Relaxed structures: amorphous SiO2/HfO2 with an oxide layer of 50% Na and 50% W

Each slab has the added oxide between SiO2 below and HfO2 above. Learned potentials melted, quenched and relaxed it. DFT then relaxed only its middle, for up to 12 steps.

A slab (Hf24Na4O110Si24W4), relaxed in r2SCAN:
166
Lattice="10.5 0 0 0 10.5 0 0 0 30" pbc="T T F"
O 3.967 4.629 5.379
O 3.258 1.998 5.614
O 1.226 3.705 5.67
O 4.621 7.228 5.712
Si 2.859 3.557 5.974
O 6.643 5.344 6.042
Si 5.016 5.669 6.126
O 9.648 1.973 6.442
O 9.304 4.615 6.422
O 6.356 9.007 6.376
O 3.869 9.921 6.431
O 8.404 7.239 6.48
Si 4.815 8.59 6.646
O 8.76 9.915 6.603
Si 10.417 3.417 6.653
Si 8.084 5.656 6.807
Si 3.644 0.997 6.861
Si 7.81 8.662 7.008
Si 8.967 0.831 7.391
O 5.014 1.647 7.449
O 2.965 3.715 7.585
O 4.716 5.544 7.704
O 7.546 1.38 7.949
O 2.458 1.23 8.003
O 0.539 3.223 8.171
O 4.599 8.04 8.175
O 8.011 5.58 8.435
O 2.336 6.853 8.359
Si 2.073 2.758 8.537
Si 6.07 1.26 8.597
Si 3.93 6.607 8.601
O 7.625 8.585 8.641
O 9.85 0.458 8.685
O 5.637 10.237 8.965
O 10.43 6.488 9.159
O 0.984 8.976 9.251
Si 1.243 7.43 9.385
Si 9.016 5.876 9.651
O 5.992 2.364 9.774
Si 6.834 9.475 9.758
Si 0.058 10.091 9.92
O 2.186 2.73 10.136
O 4.081 6.074 10.153
O 9.294 4.468 10.325
O 7.691 0.212 10.479
O 1.153 0.39 10.774
O 8.324 6.848 10.784
O 2.006 7.409 10.819
O 9.686 9.113 10.999
Si 1.355 1.91 11.322
O 10.254 2.281 11.282
Si 2.889 6.153 11.278
O 6.296 9.016 11.271
Si 6.175 2.689 11.365
Si 9.246 3.462 11.568
O 1.74 5.016 11.552
O 7.758 2.936 11.792
Na 5.947 6.007 11.826
Si 9.241 7.773 11.805
O 5.296 3.851 11.93
Si 6.88 10.495 11.915
O 5.821 1.208 12.085
O 10.449 6.813 12.282
Si 0.59 5.388 12.675
O 3.628 6.414 12.693
O 1.968 2.085 12.757
O 9.909 4.289 12.846
O 8.387 8.004 13.152
Na 4.023 2.641 13.348
O 7.737 10.435 13.262
O 1.437 5.546 14.054
Si 2.979 6.091 14.165
Si 8.261 9.228 14.244
Na 0.723 2.058 14.588
O 3.885 4.823 14.694
O 9.716 9.56 14.884
O 3.044 7.398 15.062
O 7.138 8.891 15.34
O 4.567 2.63 15.921
O 2.268 1.241 16.5
W 4.506 4.483 16.463
O 6.073 5.172 16.52
O 7.305 0.977 16.626
O 9.99 1.325 16.565
O 8.391 3.622 16.7
Hf 10.39 9.879 16.747
Hf 3.265 7.743 17.028
O 3.37 5.687 17.072
O 4.835 0.188 17.155
W 3.763 1.575 17.317
Na 7.96 6.155 17.264
O 5.127 8.114 17.264
O 1.684 9.07 17.266
Hf 6.652 9.376 17.252
W 8.483 2.055 17.407
O 8.8 8.941 17.404
O 3.97 3.471 18.087
O 2.551 7.164 18.815
O 10.451 10.288 18.911
O 9.797 2.401 18.962
O 7.395 2.488 19.005
O 7.211 7.694 18.961
O 7.206 10.334 19.001
O 3.318 1.438 19.143
O 10.131 4.889 19.106
O 7.313 4.996 19.22
O 10.375 7.646 19.404
Hf 1.514 8.93 19.442
Hf 8.739 8.997 19.56
W 8.711 3.971 19.77
O 3.478 9.129 19.949
Hf 3.478 3.677 20.218
O 4.688 5.297 20.23
Hf 7.027 1.074 20.632
Hf 0.06 1.234 20.615
O 2.071 5.212 20.644
Hf 6.906 6.57 20.603
Hf 3.529 6.918 20.602
Hf 0.257 6.152 20.71
O 8.822 0.084 20.931
Hf 3.609 0.42 20.9
O 1.518 10.404 20.915
O 1.76 2.551 21.075
O 4.938 2.587 21.085
O 5.482 10.495 21.07
O 8.712 2.633 21.174
O 8.845 5.159 21.204
O 5.329 7.649 21.187
O 1.634 7.7 21.207
O 8.498 7.771 21.176
O 3.466 1.347 22.801
O 6.962 1.349 22.8
O 10.461 1.346 22.797
O 3.465 6.597 22.8
O 6.958 6.597 22.802
O 10.463 6.596 22.797
O 3.466 3.874 22.992
O 6.96 3.875 22.994
O 10.465 3.872 22.992
O 3.466 9.123 22.993
O 6.961 9.125 22.991
O 10.463 9.124 22.992
Hf 1.715 2.758 23.28
Hf 5.213 2.756 23.284
Hf 8.712 2.758 23.281
Hf 1.714 8.009 23.278
Hf 5.214 8.007 23.282
Hf 8.712 8.009 23.281
Hf 3.466 0.093 24.384
Hf 6.964 0.094 24.384
Hf 10.464 0.096 24.381
Hf 3.465 5.343 24.383
Hf 6.962 5.343 24.385
Hf 10.465 5.343 24.38
O 1.71 1.389 24.754
O 5.217 1.387 24.76
O 8.716 1.388 24.756
O 1.716 4.196 24.807
O 5.212 4.193 24.815
O 8.713 4.194 24.807
O 1.711 6.637 24.75
O 5.213 6.636 24.758
O 8.715 6.635 24.751
O 1.716 9.448 24.805
O 5.214 9.444 24.811
O 8.712 9.446 24.807

A slab (Hf24Na4O110Si24W4), relaxed in r2SCAN:
166
Lattice="10.5 0 0 0 10.5 0 0 0 30" pbc="T T F"
O 2.502 4.258 5.316
O 5.231 5.897 5.538
O 10.445 3.09 5.734
Si 3.899 4.96 5.965
O 7.493 2.953 6.159
O 7.966 6.501 6.194
Si 1.437 3.488 6.329
O 4.702 3.563 6.293
Si 9.06 3.06 6.674
Si 6.396 6.218 6.682
O 0.376 6.528 6.707
O 3.147 6.063 6.938
O 2.119 2.193 6.993
Si 6.14 3.351 7.042
Si 9.309 6.097 7.077
O 9.16 4.525 7.319
O 5.918 7.503 7.537
O 6.425 4.864 7.619
Si 1.668 5.991 7.628
O 9.197 1.808 7.708
O 1.319 4.409 7.689
O 5.834 2.175 8.112
O 5.696 10.062 8.276
O 3.481 0.656 8.357
Si 2.323 1.757 8.545
O 9.209 6.753 8.526
Si 6.169 8.598 8.697
Si 5.029 0.92 8.776
O 7.749 8.847 8.888
O 0.892 1.212 9.067
O 1.892 6.64 9.108
Si 9.854 1.72 9.19
Na 2.172 8.835 9.344
O 10.366 9.083 9.339
Si 9.047 8.074 9.37
O 3.058 2.864 9.48
O 9.798 3.099 10.06
O 5.426 8.259 10.072
O 9.196 0.639 10.275
O 5.084 1.394 10.314
O 1.185 4.751 10.512
Si 4.253 2.794 10.616
O 5.029 4.181 10.761
O 3.56 6.629 10.77
Si 9.769 9.712 10.792
Si 2.009 6.131 10.873
O 8.831 8.344 10.984
Si 0.212 3.728 11.282
O 1.144 7.487 11.276
Si 4.737 7.528 11.348
O 0.94 2.413 11.965
O 3.592 2.435 12.006
O 5.789 6.505 12.014
Si 5.712 4.829 12.178
O 4.079 8.801 12.215
O 0.126 9.661 12.153
O 7.024 4.072 12.492
O 9.942 4.555 12.472
O 2.188 5.559 12.562
Si 0.657 8.156 12.651
Si 2.283 2.103 12.845
O 2.495 0.506 13.146
O 4.571 4.658 13.35
O 10.111 7.164 13.375
Si 3.136 9.511 13.357
Na 7.52 2.269 13.528
O 1.883 8.527 13.637
Si 3.016 4.751 13.683
Si 9.85 5.595 13.711
O 2.354 3.245 14.001
O 8.381 5.493 14.442
O 4.055 9.621 14.696
O 6.577 0.604 14.836
O 0.286 5.188 14.993
O 2.876 5.51 15.127
O 8.695 2.898 15.504
W 5.055 0.377 15.646
O 4.255 1.899 15.717
Si 1.501 5.736 15.934
O 0.635 1.906 16.125
W 8.053 4.628 16.063
O 6.365 4.475 16.158
O 1.292 7.353 16.19
O 9.352 8.655 16.622
Na 2.721 2.97 16.93
W 9.673 2.098 17.021
O 8.411 6.017 17.22
Na 7.153 8.05 17.203
O 8.739 0.608 17.322
O 1.525 4.993 17.342
W 0.4 8.474 17.348
O 5.281 10.255 17.31
O 1.405 9.965 17.353
O 8.812 3.697 17.717
O 0.417 7.223 18.721
O 0.011 1.951 18.753
O 3.327 1.392 19.003
O 6.632 6.625 19.102
O 3.421 6.656 19.139
O 6.752 1.334 19.172
O 3.384 4.12 19.173
O 6.651 4.118 19.228
Hf 8.348 5.287 19.228
O 6.897 9.311 19.169
O 10.252 9.564 19.163
O 3.313 9.406 19.282
Hf 1.7 0.185 19.391
Hf 5.047 0.156 19.427
Hf 8.416 0.155 19.42
Hf 1.717 5.436 19.368
O 10.318 4.673 19.519
Hf 5.029 5.434 19.629
O 8.712 6.9 20.508
O 8.692 1.65 20.742
Hf 3.298 2.735 20.664
Hf 6.797 2.724 20.687
Hf 10.335 2.977 20.659
Hf 3.328 7.989 20.707
Hf 6.844 7.972 20.68
Hf 10.374 8.078 20.69
O 1.493 1.645 20.804
O 5.009 1.599 20.918
O 1.548 6.873 20.914
O 1.666 4.144 21.113
O 8.458 4.128 21.101
O 5.074 6.849 21.076
O 1.543 9.437 21.095
O 5.136 9.381 21.092
O 8.57 9.389 21.141
O 5.037 4.121 21.188
O 3.317 2.993 22.8
O 6.82 2.995 22.799
O 10.32 2.993 22.8
O 3.319 8.243 22.803
O 6.823 8.244 22.802
O 10.321 8.243 22.802
O 3.323 0.269 22.996
O 6.824 0.27 22.993
O 10.324 0.269 22.996
O 3.324 5.519 22.996
O 6.825 5.522 22.994
O 10.326 5.52 22.997
Hf 1.574 4.405 23.286
Hf 5.074 4.406 23.284
Hf 8.574 4.407 23.284
Hf 1.573 9.655 23.288
Hf 5.074 9.657 23.285
Hf 8.573 9.656 23.286
Hf 3.324 1.742 24.384
Hf 6.825 1.742 24.383
Hf 10.324 1.742 24.384
Hf 3.326 6.99 24.387
Hf 6.826 6.991 24.386
Hf 10.326 6.991 24.387
O 1.575 0.593 24.81
O 5.076 0.595 24.809
O 8.574 0.594 24.81
O 1.57 3.035 24.759
O 5.071 3.036 24.755
O 8.571 3.036 24.756
O 1.577 5.843 24.811
O 5.077 5.844 24.81
O 8.575 5.844 24.81
O 1.571 8.284 24.762
O 5.072 8.285 24.758
O 8.574 8.286 24.759

A slab (Hf24Na4O110Si24W4), relaxed in r2SCAN:
166
Lattice="10.5 0 0 0 10.5 0 0 0 29" pbc="T T F"
O 4.016 4.548 5.061
O 9.2 5.596 5.133
O 5.059 8.904 5.142
O 1.372 5.433 5.181
O 3.246 7.139 5.241
O 6.581 5.103 5.267
O 7.426 7.683 5.306
O 5.934 2.507 5.425
O 7.062 10.428 5.379
O 8.515 2.015 5.528
O 2.529 9.743 5.519
Si 2.9 5.617 5.649
O 0.161 3.307 5.701
Si 5.436 4.038 5.733
Si 7.759 6.128 5.715
O 0.315 0.647 5.831
Si 3.629 8.592 5.813
Si 6.535 8.962 5.808
Si 0.003 4.905 5.854
Si 7.073 1.446 5.959
Si 9.963 1.967 6.231
Si 1.467 10.311 6.604
O 5.168 4.098 7.348
O 2.956 5.472 7.274
O 7.894 6.068 7.327
O 0.84 8.974 7.323
O 3.792 8.636 7.449
O 6.391 8.9 7.447
O 10.377 5.223 7.453
O 7.075 1.338 7.577
O 2.117 0.875 7.678
O 5.305 6.587 7.807
O 9.82 1.981 7.851
Si 4.356 5.309 8.072
O 4.625 1.343 8.157
Si 5.158 8.145 8.19
Si 9.157 5.873 8.306
Si 0.042 8.693 8.713
Si 6.098 1.599 8.826
O 9.658 7.346 8.78
Si 3.187 1.157 8.877
O 9.641 10.023 8.9
Si 9.8 1.104 9.195
O 6.501 3.051 9.464
O 8.641 4.869 9.479
O 4.052 5.29 9.65
O 5.059 8.278 9.771
O 3.186 2.464 9.868
O 1.083 8.594 9.94
O 3.049 10.391 9.884
O 6.103 0.509 10.027
O 0.609 1.47 10.094
O 8.567 1.451 10.156
Si 7.437 4.116 10.283
O 6.405 5.225 10.806
Si 2.085 9.485 10.82
Si 4.82 5.298 11.086
Si 4.63 8.242 11.324
Si 3.498 2.588 11.477
Si 5.835 0.469 11.626
O 8.043 3.431 11.628
O 3.063 8.492 11.608
Si 0.823 1.381 11.726
Si 8.433 1.865 11.724
O 4.139 4.038 11.846
O 4.774 6.722 11.899
O 1.28 10.335 11.942
O 4.578 1.455 11.952
O 5.494 9.422 12.028
O 2.04 2.352 12.177
O 7.212 0.989 12.355
O 9.893 1.705 12.424
O 9.473 9.682 13.934
Na 0.939 8.605 14.428
Na 5.712 7.269 14.556
O 6.61 9.342 14.621
O 2.051 4.958 14.944
O 4.886 5.169 14.975
O 2.462 10.099 15.08
W 8.232 9.792 15.17
Na 10.153 4.529 16.037
O 8.06 0.859 16.053
O 7.73 3.422 16.054
W 3.301 5.324 16.09
O 7.451 6.3 16.05
Hf 6.3 4.718 16.388
O 3.82 7.08 16.374
O 0.833 7.356 16.35
O 8.61 8.611 16.42
Na 5.624 10.283 16.51
W 2.61 0.425 16.602
O 1.378 1.798 16.554
O 4.119 1.472 16.654
O 4.257 4.07 17.088
Hf 7.989 2.215 17.664
O 2.132 5.411 17.665
O 3.705 9.642 17.658
O 9.649 5.919 17.836
Hf 7.864 7.192 17.805
O 5.992 6.118 18.005
O 9.662 3.365 18.138
W 0.707 7.139 18.083
O 1.433 10.461 18.067
O 6.386 3.565 18.22
O 6.231 8.632 18.193
Hf 4.393 7.589 18.33
O 6.413 1.049 18.444
O 9.339 0.902 18.547
Hf 4.604 2.348 18.533
O 9.831 8.305 18.522
Hf 0.713 2.028 18.639
O 2.319 7.876 18.609
O 2.61 2.863 18.713
O 4.156 6.033 19.649
Hf 2.55 4.708 19.675
Hf 9.548 4.795 19.687
O 0.835 5.975 19.719
O 7.892 6.164 19.659
Hf 2.561 9.907 19.734
Hf 6.023 10.023 19.727
O 4.204 0.783 19.751
Hf 6.186 4.955 19.784
Hf 9.815 9.938 19.833
O 0.936 0.817 20.214
O 0.729 3.536 20.208
O 4.538 3.603 20.193
O 4.4 8.754 20.164
O 7.877 9.301 20.223
O 7.869 3.646 20.26
O 0.919 8.809 20.372
O 2.625 4.771 21.884
O 6.127 4.772 21.884
O 9.625 4.771 21.883
O 2.624 10.024 21.896
O 6.127 10.022 21.893
O 9.623 10.023 21.898
O 2.625 2.243 22.083
O 6.122 2.244 22.084
O 9.623 2.244 22.085
O 2.625 7.497 22.088
O 6.123 7.496 22.087
O 9.625 7.496 22.088
Hf 0.875 3.358 22.365
Hf 4.374 3.357 22.367
Hf 7.873 3.358 22.366
Hf 0.875 8.611 22.38
Hf 4.375 8.609 22.378
Hf 7.874 8.61 22.379
Hf 2.624 0.774 23.478
Hf 6.124 0.772 23.477
Hf 9.623 0.776 23.479
Hf 2.624 6.019 23.47
Hf 6.123 6.019 23.47
Hf 9.624 6.018 23.47
O 0.874 4.723 23.84
O 4.375 4.723 23.84
O 7.877 4.724 23.84
O 0.874 1.919 23.895
O 4.372 1.917 23.898
O 7.872 1.919 23.896
O 0.874 7.163 23.899
O 4.373 7.163 23.9
O 7.872 7.164 23.899
O 0.875 9.977 23.855
O 4.378 9.975 23.852
O 7.872 9.977 23.855

A slab (Hf24Na4O110Si24W4), relaxed in r2SCAN:
166
Lattice="10.5 0 0 0 10.5 0 0 0 30" pbc="T T F"
O 4.233 2.712 5.529
O 6.726 3.791 5.459
O 1.91 1.123 5.918
O 9.252 4.657 5.955
Si 5.255 3.833 6.144
O 4.84 5.424 6.123
O 0.233 6.815 6.272
O 0.331 9.541 6.294
Si 3.357 1.663 6.445
Si 7.985 3.82 6.487
O 4.16 0.255 6.673
O 8.543 8.26 6.747
O 8.288 2.269 6.805
Si 10.364 5.351 6.91
Si 10.164 8.204 6.907
Si 1.011 0.326 7.02
O 1.026 4.237 7.053
O 6.202 9.382 7.147
O 4.175 7.852 7.279
Si 4.406 6.244 7.488
Si 4.647 9.438 7.526
O 10.489 1.35 7.725
O 2.946 2.609 7.726
O 5.408 3.419 7.741
Si 7.622 9.087 7.8
O 7.623 4.59 7.877
O 3.037 5.492 7.879
Si 8.918 1.454 8.043
Si 2.288 4.052 8.054
O 8.337 10.475 8.137
O 1.908 10.267 8.244
O 9.9 5.67 8.443
O 10.433 8.205 8.521
Si 6.268 4.406 8.73
O 5.475 5.844 8.697
O 4.267 9.809 9.067
O 7.386 8.302 9.186
O 8.599 2.178 9.441
Si 10.288 6.881 9.448
O 1.931 4.01 9.635
Si 2.821 10.326 9.575
O 6.501 3.662 10.13
O 2.992 1.273 10.285
O 1.121 6.453 10.27
O 9.195 7.161 10.605
Si 7.598 2.593 10.655
Si 7.804 8.004 10.71
O 2.231 9.32 10.712
Si 1.471 4.969 10.86
O 7.024 1.198 11.263
O 0.14 4.299 11.489
O 8.214 9.371 11.454
O 6.723 7.231 11.571
O 4.933 5.446 11.836
O 4.325 8.182 11.838
Na 0.038 8.995 11.814
Si 2.995 1.598 11.889
O 8.437 3.224 11.873
O 9.628 0.934 11.959
Si 8.108 0.325 12.128
O 2.484 5.02 12.088
Si 3.035 9.094 12.157
O 1.478 2.066 12.289
O 3.968 2.85 12.261
Si 5.307 6.96 12.331
W 10.208 2.72 12.413
O 3.368 0.16 12.602
Si 3.909 4.47 12.66
O 1.988 8.313 13.075
O 7.778 0.311 13.675
O 5.356 7.005 13.918
O 9.998 8.486 13.899
O 10.047 3 14.063
O 4.143 4.649 14.227
Si 0.962 8.232 14.409
O 1.123 6.723 15.113
Na 8.103 7.629 15.13
O 1.674 9.265 15.414
W 7.723 0.5 15.564
W 5.016 5.963 15.621
Na 4.423 2.561 15.703
O 6.639 1.856 15.827
O 6.731 5.856 15.86
O 9.293 5.145 16.052
O 7.006 9.511 16.058
O 1.486 1.772 16.253
O 9.215 0.741 16.481
W 0.177 6.014 16.569
O 4.442 7.336 16.565
O 1.258 4.455 16.663
O 4.535 4.601 16.73
Na 7.56 3.829 16.835
O 9.731 7.643 16.785
O 3.859 0.741 16.857
Hf 2.061 10.431 16.882
Si 1.457 2.979 17.297
O 2.766 3.074 18.269
O 8.057 2.309 18.385
O 3.059 9.423 18.433
O 0.586 9.905 18.403
O 0.378 2.576 18.464
O 0.384 6.284 18.463
O 3.11 6.169 18.632
O 5.393 2.655 18.684
O 5.673 6.127 18.703
O 5.631 9.598 18.653
O 8.484 9.752 18.67
Hf 4.502 0.807 18.761
Hf 9.74 8.179 18.753
Hf 9.435 1.037 18.887
Hf 4.336 4.478 18.895
Hf 4.377 7.819 18.926
O 8.178 7.62 19.85
O 8.045 4.437 19.945
O 2.897 0.985 19.994
Hf 7.008 2.685 20.061
Hf 1.735 6.094 20.138
Hf 1.824 9.686 20.145
Hf 7.009 9.664 20.135
Hf 1.625 2.789 20.181
Hf 6.99 6.02 20.211
O 2.949 4.388 20.407
O 2.933 7.926 20.418
O 8.177 0.95 20.489
O 0.386 8.044 20.466
O 5.667 0.83 20.561
O 0.39 0.96 20.566
O 0.473 4.439 20.62
O 5.577 4.393 20.618
O 5.662 7.944 20.606
O 1.549 9.67 22.25
O 6.799 9.675 22.248
O 1.553 2.679 22.253
O 6.803 2.682 22.252
O 1.55 6.169 22.254
O 6.802 6.172 22.254
O 9.524 2.673 22.447
O 9.523 6.172 22.45
O 4.271 9.668 22.447
O 9.522 9.674 22.441
O 4.275 2.672 22.453
O 4.273 6.17 22.453
Hf 0.136 0.923 22.732
Hf 5.384 0.92 22.734
Hf 0.139 4.423 22.736
Hf 5.39 4.422 22.74
Hf 0.136 7.922 22.733
Hf 5.385 7.92 22.736
Hf 2.801 2.669 23.84
Hf 8.051 2.671 23.836
Hf 2.799 6.167 23.841
Hf 8.051 6.172 23.839
Hf 2.798 9.666 23.837
Hf 8.05 9.672 23.832
O 1.502 0.923 24.206
O 6.754 0.926 24.206
O 1.506 4.422 24.214
O 6.757 4.425 24.215
O 1.502 7.919 24.209
O 6.754 7.926 24.207
O 3.943 0.914 24.259
O 9.195 0.92 24.257
O 3.949 4.418 24.266
O 9.198 4.42 24.26
O 3.944 7.919 24.264
O 9.195 7.925 24.258

A slab (Hf24Na4O110Si24W4), relaxed in r2SCAN:
166
Lattice="10.5 0 0 0 10.5 0 0 0 30" pbc="T T F"
O 2.177 1.953 5.307
O 4.917 3.121 5.569
O 10.025 1.533 5.725
O 7.594 2.522 5.821
O 1.139 9.95 5.827
O 7.888 10.375 5.954
Si 1.027 1.058 6.085
Si 3.613 2.255 6.079
O 4.228 0.771 6.253
Si 8.544 1.323 6.369
Si 6.32 3.353 6.406
O 6.665 4.953 6.413
O 7.317 7.693 6.351
O 0.892 7.412 6.565
O 9.104 5.886 6.686
O 3.289 8.769 6.705
O 0.946 4.78 6.907
Si 1.653 8.799 6.874
Si 7.544 6.204 6.993
Si 7.343 9.203 6.954
Si 0.102 6.146 7.215
Si 4.272 9.977 7.223
O 5.803 9.532 7.345
O 3.107 3.1 7.38
O 1.308 1.248 7.69
O 6.145 2.661 7.884
Si 2.081 4.221 7.915
O 8.712 1.345 8.014
O 8.376 9.32 8.234
O 3.034 5.487 8.27
O 1.35 9.315 8.415
O 3.615 0.023 8.608
O 7.179 6.339 8.572
Si 2.012 0.276 8.802
O 10.498 6.438 8.795
Si 8.544 0.18 9.138
O 5.393 4.626 9.124
Si 5.958 3.11 9.441
O 1.528 3.759 9.389
Si 4.127 5.552 9.429
O 4.838 6.999 9.64
O 7.498 3.142 10.007
Si 6.41 6.642 9.959
O 7.262 0.238 10.171
O 9.813 0.204 10.17
O 1.726 0.95 10.219
O 5 2.383 10.432
O 9.044 5.1 10.41
Si 10.209 6.198 10.356
O 7.141 7.932 10.601
Na 4.212 0.442 10.821
O 3.407 5.007 10.757
O 10 2.7 10.927
Si 1.934 4.346 10.874
Si 0.265 1.251 10.982
Si 8.651 3.635 10.987
O 9.738 7.593 11.044
O 0.944 5.584 11.197
O 6.392 5.612 11.251
Si 8.308 7.948 11.724
Si 7.302 0.201 11.814
O 2.086 3.244 12.043
O 8.051 1.524 12.319
Na 4.644 3.842 12.252
O 8.202 9.432 12.338
O 5.802 0.138 12.488
O 0.823 1.018 12.493
O 8.067 4.087 12.491
Si 7.164 5.468 12.688
O 8.038 6.83 12.88
O 3.529 1.288 13.047
Si 2.01 1.987 13.112
O 3.247 5.824 13.244
Si 5.057 1.089 13.655
O 5.918 2.452 13.765
O 6.122 5.232 13.863
W 8.183 2.209 14.148
O 9.748 2.883 14.15
O 1.708 2.434 14.592
W 2.832 6.362 14.816
O 8.39 0.667 14.939
O 2.74 8.144 14.883
O 5.098 0.342 15.093
O 1.18 5.812 15.212
Hf 5.701 4.094 15.48
O 3.991 3.208 15.583
O 7.508 3.197 15.58
Na 8.832 8.66 15.569
O 1.852 0.13 15.896
O 4.168 5.828 15.96
O 8.772 6.149 16.268
O 6.667 8.935 16.276
Hf 2.334 2.456 16.445
O 0.609 8.112 16.46
W 2.145 9.117 16.678
W 5.598 10.163 16.81
O 4.01 9.07 16.894
Na 8.89 2.06 17.039
Hf 0.067 6.092 16.997
O 1.322 4.227 17.251
O 6.173 4.788 17.33
O 6.868 0.904 17.378
O 3.787 1.26 17.453
O 0.65 1.767 17.73
O 2.545 6.978 18.006
Hf 4.27 5.772 18.11
Hf 7.744 5.897 18.076
O 9.409 4.645 18.279
O 3.79 3.875 18.363
O 5.893 7.048 18.367
O 9.354 7.314 18.364
O 1.81 9.655 18.404
O 5.639 9.832 18.765
Hf 0.439 3.514 18.933
O 9.14 10.132 18.993
Hf 4.064 2.112 19.164
Hf 0.432 0.428 19.395
Hf 7.279 0.396 19.414
O 9.495 2.168 19.593
O 5.998 2.064 19.681
O 2.073 2.165 19.71
Hf 2.135 7.726 19.931
Hf 5.527 8.046 20.083
Hf 9.14 8.109 20.129
O 0.807 6.069 20.181
O 4.114 6.214 20.152
O 7.723 6.273 20.172
O 3.759 8.799 20.331
O 0.504 8.92 20.36
O 7.338 9.038 20.411
O 0.545 3.66 21.108
O 4.085 3.665 21.105
O 7.578 3.685 21.199
O 0.514 1.055 21.369
O 7.637 1.128 21.364
O 4.031 1.258 21.355
Hf 9.262 2.677 21.619
Hf 2.346 2.704 21.696
Hf 5.852 2.715 21.657
O 2.308 7.108 21.968
O 5.81 7.108 21.963
O 9.323 7.104 21.967
Hf 0.58 5.571 22.167
Hf 4.08 5.574 22.165
Hf 7.585 5.572 22.165
O 2.313 9.679 22.645
O 5.819 9.68 22.633
O 9.313 9.675 22.648
O 2.329 4.585 22.664
O 5.83 4.588 22.662
O 9.329 4.581 22.672
Hf 0.559 0.277 23.192
Hf 4.061 0.28 23.182
Hf 7.562 0.279 23.194
O 2.319 1.615 23.347
O 5.818 1.615 23.349
O 9.32 1.611 23.365
Hf 2.316 8.011 23.774
Hf 5.817 8.016 23.769
Hf 9.319 8.007 23.775
O 0.57 6.756 23.912
O 4.07 6.76 23.906
O 7.57 6.762 23.903
O 0.565 9.197 24.494
O 4.072 9.202 24.485
O 7.559 9.2 24.494
